Relaxed structures from a DFT study of the reaction H* + H* → H2(g) (recombinative desorption) at the two atoms of one dimer (Si-H and Si-H) on otherwise clean Si0.5Ge0.5(001)-2×1, strained to the lattice of Si (−2.0%)

They can include metastable forms and reference structures, such as a clean host or a free molecule. Learned potentials proposed many of the starting structures, and made any amorphous part.

A slab (Ge55H34Si57), relaxed in r2SCAN+rVV10 with the first 64 atoms held:
146
Lattice="15.3748 0 0 0 15.3748 0 0 0 22.5" pbc="T T F"
H 1.922 0.803 6.033
H 5.766 0.766 6
H 9.609 0.803 6.033
H 13.453 0.766 6
H 1.922 3.04 6.033
H 9.609 3.04 6.033
H 5.766 3.078 6
H 13.453 3.078 6
H 1.922 4.647 6.033
H 5.766 4.647 6.033
H 9.609 4.61 6
H 13.453 4.61 6
H 1.922 6.884 6.033
H 5.766 6.884 6.033
H 9.609 6.921 6
H 13.453 6.921 6
H 1.922 8.453 6
H 5.766 8.453 6
H 9.609 8.453 6
H 13.453 8.491 6.033
H 13.453 10.728 6.033
H 1.922 10.765 6
H 5.766 10.765 6
H 9.609 10.765 6
H 1.922 12.335 6.033
H 5.766 12.335 6.033
H 9.609 12.297 6
H 13.453 12.335 6.033
H 1.922 14.571 6.033
H 5.766 14.571 6.033
H 9.609 14.609 6
H 13.453 14.571 6.033
Si 1.922 1.922 7.018
Ge 5.766 1.922 7.018
Si 9.609 1.922 7.018
Ge 13.453 1.922 7.018
Si 1.922 5.766 7.018
Si 5.766 5.766 7.018
Ge 9.609 5.766 7.018
Ge 13.453 5.766 7.018
Ge 1.922 9.609 7.018
Ge 5.766 9.609 7.018
Ge 9.609 9.609 7.018
Si 13.453 9.609 7.018
Si 1.922 13.453 7.018
Si 5.766 13.453 7.018
Ge 9.609 13.453 7.018
Si 13.453 13.453 7.018
Si 0 1.922 8.424
Ge 3.844 1.922 8.424
Si 7.687 1.922 8.424
Ge 11.531 1.922 8.424
Ge 0 5.766 8.424
Si 3.844 5.766 8.424
Ge 7.687 5.766 8.424
Ge 11.531 5.766 8.424
Ge 0 9.609 8.424
Si 3.844 9.609 8.424
Si 7.687 9.609 8.424
Si 11.531 9.609 8.424
Ge 0 13.453 8.424
Ge 3.844 13.453 8.424
Si 7.687 13.453 8.424
Si 11.531 13.453 8.424
Si 7.666 0 9.79
Si 15.319 0.029 9.814
Ge 7.677 3.816 9.834
Si 11.602 3.845 9.831
Ge 15.331 3.815 9.844
Si 3.894 3.867 9.788
Ge 3.825 7.689 9.818
Ge 7.658 7.715 9.842
Ge 11.544 7.719 9.841
Si 15.344 7.687 9.824
Ge 3.879 11.504 9.834
Si 7.702 11.527 9.772
Si 11.56 11.531 9.78
Si 15.366 11.532 9.815
Ge 3.833 -0.001 9.873
Ge 11.546 15.342 9.862
Si 1.849 0.031 11.147
Ge 1.979 3.814 11.143
Si 1.868 7.718 11.144
Si 1.907 11.512 11.118
Si 9.624 11.521 11.089
Ge 9.666 3.807 11.172
Si 9.596 7.723 11.164
Si 9.555 15.348 11.155
Si 13.467 0.005 11.3
Ge 5.751 3.841 11.314
Si 13.444 3.831 11.312
Ge 5.733 7.701 11.337
Ge 13.476 7.711 11.324
Ge 5.839 11.528 11.291
Ge 13.469 11.541 11.275
Ge 5.789 15.368 11.318
Si 1.925 1.897 12.526
Si 9.6 1.864 12.523
Ge 1.921 5.788 12.534
Ge 9.664 5.796 12.525
Si 1.907 9.631 12.47
Si 9.644 9.637 12.464
Ge 1.908 13.449 12.49
Si 9.592 13.411 12.46
Si 13.443 1.92 12.687
Si 13.481 9.638 12.747
Si 13.499 13.48 12.704
Ge 5.722 1.92 12.815
Ge 13.481 5.742 12.789
Ge 5.753 5.766 12.809
Ge 5.753 9.628 12.815
Ge 5.794 13.436 12.813
Ge 0.041 1.859 14.044
Si 0.098 9.538 14.003
Si 7.843 9.621 14.008
Si 3.676 9.712 14.039
Ge 11.455 9.678 14.027
Ge 11.473 13.324 13.982
Ge 7.791 1.772 14.121
Si 3.69 2.003 14.085
Ge 11.475 2.058 14.062
Ge 7.798 5.848 14.131
Si 0.097 5.904 14.115
Si 3.743 13.282 14.076
Si 7.843 13.544 14.076
Si 0.051 13.562 14.066
Ge 3.76 5.641 14.217
Ge 11.458 5.721 14.157
Si 0.955 3.884 14.848
Si 2.802 7.703 14.817
Si 0.948 11.555 14.779
Si 8.788 11.576 14.825
Ge 2.856 15.316 14.883
Ge 10.555 15.362 14.873
Ge 8.783 3.811 14.985
Si 10.902 7.739 15.293
Si 8.513 7.792 15.319
Si 0.575 7.758 15.517
Si 11.078 3.847 15.646
Si 8.269 15.298 15.619
Ge 3.22 11.495 15.664
Ge 11.059 11.527 15.678
Ge 0.476 15.362 15.69
Ge 3.214 3.748 15.753
H 7.922 7.845 16.687
H 11.42 7.813 16.691

A slab (Ge55H34Si57), relaxed in r2SCAN+rVV10 with the first 64 atoms held:
146
Lattice="15.3748 0 0 0 15.3748 0 0 0 22.5" pbc="T T F"
H 1.922 0.803 6.033
H 5.766 0.766 6
H 9.609 0.803 6.033
H 13.453 0.766 6
H 1.922 3.04 6.033
H 9.609 3.04 6.033
H 5.766 3.078 6
H 13.453 3.078 6
H 1.922 4.647 6.033
H 5.766 4.647 6.033
H 9.609 4.61 6
H 13.453 4.61 6
H 1.922 6.884 6.033
H 5.766 6.884 6.033
H 9.609 6.921 6
H 13.453 6.921 6
H 1.922 8.453 6
H 5.766 8.453 6
H 9.609 8.453 6
H 13.453 8.491 6.033
H 13.453 10.728 6.033
H 1.922 10.765 6
H 5.766 10.765 6
H 9.609 10.765 6
H 1.922 12.335 6.033
H 5.766 12.335 6.033
H 9.609 12.297 6
H 13.453 12.335 6.033
H 1.922 14.571 6.033
H 5.766 14.571 6.033
H 9.609 14.609 6
H 13.453 14.571 6.033
Si 1.922 1.922 7.018
Ge 5.766 1.922 7.018
Si 9.609 1.922 7.018
Ge 13.453 1.922 7.018
Si 1.922 5.766 7.018
Si 5.766 5.766 7.018
Ge 9.609 5.766 7.018
Ge 13.453 5.766 7.018
Ge 1.922 9.609 7.018
Ge 5.766 9.609 7.018
Ge 9.609 9.609 7.018
Si 13.453 9.609 7.018
Si 1.922 13.453 7.018
Si 5.766 13.453 7.018
Ge 9.609 13.453 7.018
Si 13.453 13.453 7.018
Si 0 1.922 8.424
Ge 3.844 1.922 8.424
Si 7.687 1.922 8.424
Ge 11.531 1.922 8.424
Ge 0 5.766 8.424
Si 3.844 5.766 8.424
Ge 7.687 5.766 8.424
Ge 11.531 5.766 8.424
Ge 0 9.609 8.424
Si 3.844 9.609 8.424
Si 7.687 9.609 8.424
Si 11.531 9.609 8.424
Ge 0 13.453 8.424
Ge 3.844 13.453 8.424
Si 7.687 13.453 8.424
Si 11.531 13.453 8.424
Si 7.694 0.002 9.778
Si 15.345 0.028 9.806
Ge 7.631 3.818 9.843
Si 11.562 3.84 9.827
Ge 15.293 3.813 9.839
Si 3.855 3.87 9.788
Si 0.019 7.688 9.82
Ge 3.885 7.69 9.818
Ge 7.698 7.712 9.844
Ge 11.581 7.717 9.844
Ge 3.844 11.501 9.839
Si 7.669 11.529 9.79
Si 11.524 11.531 9.776
Si 15.339 11.533 9.821
Ge 3.874 0 9.867
Ge 11.58 15.344 9.863
Si 1.887 0.032 11.122
Ge 1.927 3.813 11.143
Si 1.93 7.722 11.13
Si 1.869 11.511 11.133
Si 9.598 11.526 11.105
Si 9.586 15.36 11.14
Ge 9.623 3.798 11.172
Si 9.644 7.713 11.171
Si 13.511 -0.001 11.305
Si 13.398 3.814 11.299
Ge 5.691 3.855 11.328
Ge 13.532 7.708 11.315
Ge 5.786 11.519 11.312
Ge 13.419 11.547 11.267
Ge 5.836 15.372 11.312
Ge 5.791 7.702 11.355
Si 1.926 1.886 12.511
Si 9.59 1.858 12.528
Ge 1.923 5.797 12.515
Ge 9.599 5.78 12.536
Si 1.906 9.618 12.48
Si 9.569 9.629 12.471
Si 9.575 13.44 12.456
Ge 1.899 13.47 12.478
Si 13.432 1.913 12.688
Si 13.504 9.638 12.73
Si 13.48 13.471 12.716
Ge 5.712 1.918 12.806
Ge 13.517 5.729 12.763
Ge 5.794 5.771 12.84
Ge 5.774 13.448 12.813
Ge 5.78 9.623 12.855
Ge 0.042 2.046 14.026
Si 3.683 9.51 14.049
Ge 11.465 9.567 13.982
Si 0.102 9.715 14.018
Si 0.05 13.286 14.041
Ge 11.448 13.625 13.999
Si 3.677 1.777 14.074
Ge 11.458 1.826 14.051
Ge 7.768 2.004 14.137
Si 0.121 5.641 14.119
Ge 11.5 5.809 14.128
Si 7.859 9.693 14.077
Si 7.829 13.327 14.059
Si 3.721 13.612 14.08
Ge 7.828 5.716 14.191
Ge 3.758 5.938 14.173
Si 0.959 7.697 14.803
Si 8.701 15.333 14.833
Ge 2.816 3.839 14.912
Si 10.517 3.82 14.873
Ge 2.813 11.564 14.85
Ge 10.496 11.587 14.872
Ge 0.911 15.325 14.901
Si 10.78 7.731 15.328
Si 8.39 7.759 15.305
Si 0.51 11.502 15.534
Si 0.515 3.839 15.605
Si 3.155 7.793 15.6
Si 8.215 11.527 15.563
Ge 3.287 0.001 15.72
Ge 10.981 0.005 15.713
Ge 8.278 3.827 15.791
H 7.886 7.813 16.709
H 11.384 7.801 16.688

A slab (Ge55H34Si57), relaxed in r2SCAN+rVV10 with the first 64 atoms held:
146
Lattice="15.3748 0 0 0 15.3748 0 0 0 25" pbc="T T F"
H 1.922 0.803 6.033
H 5.766 0.766 6
H 9.609 0.803 6.033
H 13.453 0.766 6
H 1.922 3.04 6.033
H 9.609 3.04 6.033
H 5.766 3.078 6
H 13.453 3.078 6
H 1.922 4.647 6.033
H 5.766 4.647 6.033
H 9.609 4.61 6
H 13.453 4.61 6
H 1.922 6.884 6.033
H 5.766 6.884 6.033
H 9.609 6.921 6
H 13.453 6.921 6
H 1.922 8.453 6
H 5.766 8.453 6
H 9.609 8.453 6
H 13.453 8.491 6.033
H 13.453 10.728 6.033
H 1.922 10.765 6
H 5.766 10.765 6
H 9.609 10.765 6
H 1.922 12.335 6.033
H 5.766 12.335 6.033
H 9.609 12.297 6
H 13.453 12.335 6.033
H 1.922 14.571 6.033
H 5.766 14.571 6.033
H 9.609 14.609 6
H 13.453 14.571 6.033
Si 1.922 1.922 7.018
Ge 5.766 1.922 7.018
Si 9.609 1.922 7.018
Ge 13.453 1.922 7.018
Si 1.922 5.766 7.018
Si 5.766 5.766 7.018
Ge 9.609 5.766 7.018
Ge 13.453 5.766 7.018
Ge 1.922 9.609 7.018
Ge 5.766 9.609 7.018
Ge 9.609 9.609 7.018
Si 13.453 9.609 7.018
Si 1.922 13.453 7.018
Si 5.766 13.453 7.018
Ge 9.609 13.453 7.018
Si 13.453 13.453 7.018
Si 0 1.922 8.424
Ge 3.844 1.922 8.424
Si 7.687 1.922 8.424
Ge 11.531 1.922 8.424
Ge 0 5.766 8.424
Si 3.844 5.766 8.424
Ge 7.687 5.766 8.424
Ge 11.531 5.766 8.424
Ge 0 9.609 8.424
Si 3.844 9.609 8.424
Si 7.687 9.609 8.424
Si 11.531 9.609 8.424
Ge 0 13.453 8.424
Ge 3.844 13.453 8.424
Si 7.687 13.453 8.424
Si 11.531 13.453 8.424
Si 7.666 0 9.79
Si 15.319 0.029 9.814
Ge 7.677 3.816 9.835
Si 11.602 3.845 9.831
Ge 15.33 3.815 9.844
Si 3.894 3.868 9.788
Ge 3.825 7.688 9.818
Ge 7.658 7.714 9.842
Ge 11.544 7.719 9.841
Si 15.344 7.686 9.824
Ge 3.879 11.504 9.834
Si 7.702 11.527 9.772
Si 11.56 11.531 9.779
Si 15.366 11.533 9.815
Ge 11.545 15.342 9.862
Ge 3.833 15.373 9.873
Si 1.849 0.029 11.147
Ge 1.979 3.814 11.143
Si 1.868 7.716 11.143
Si 1.908 11.512 11.118
Si 9.624 11.521 11.089
Ge 9.665 3.807 11.172
Si 9.596 7.723 11.164
Si 9.555 15.348 11.155
Si 13.467 0.007 11.3
Ge 5.75 3.84 11.314
Si 13.444 3.832 11.312
Ge 5.733 7.7 11.337
Ge 13.476 7.712 11.324
Ge 5.839 11.527 11.291
Ge 13.469 11.543 11.275
Ge 5.788 15.367 11.318
Si 1.924 1.896 12.523
Si 9.6 1.864 12.523
Ge 1.918 5.787 12.536
Ge 9.664 5.796 12.525
Si 1.906 9.629 12.468
Si 9.645 9.638 12.464
Ge 1.907 13.448 12.493
Si 9.592 13.411 12.46
Si 13.443 1.922 12.687
Si 13.481 9.64 12.746
Si 13.499 13.482 12.705
Ge 5.721 1.919 12.814
Ge 13.48 5.743 12.789
Ge 5.751 5.765 12.81
Ge 5.753 9.627 12.815
Ge 5.794 13.434 12.814
Ge 0.042 1.868 14.041
Si 0.1 9.546 14
Si 7.843 9.622 14.008
Si 3.675 9.706 14.036
Ge 11.455 9.678 14.027
Ge 11.472 13.324 13.983
Ge 7.79 1.773 14.12
Si 3.688 1.997 14.082
Ge 11.475 2.058 14.062
Ge 7.797 5.85 14.131
Si 0.093 5.911 14.12
Si 3.745 13.276 14.079
Si 7.842 13.545 14.076
Si 0.049 13.57 14.07
Ge 3.759 5.634 14.221
Ge 11.457 5.722 14.158
Si 2.799 7.698 14.814
Si 0.948 11.563 14.779
Si 8.788 11.577 14.826
Si 0.953 3.893 14.85
Ge 2.854 15.31 14.882
Ge 10.553 15.362 14.873
Ge 8.783 3.812 14.983
Si 10.902 7.739 15.293
Si 8.513 7.794 15.319
Si 0.574 7.766 15.518
Si 11.078 3.847 15.646
Si 8.268 15.3 15.618
Ge 3.22 11.488 15.664
Ge 11.06 11.527 15.679
Ge 0.474 15.372 15.69
Ge 3.212 3.741 15.754
H 7.926 7.846 16.688
H 11.42 7.814 16.691
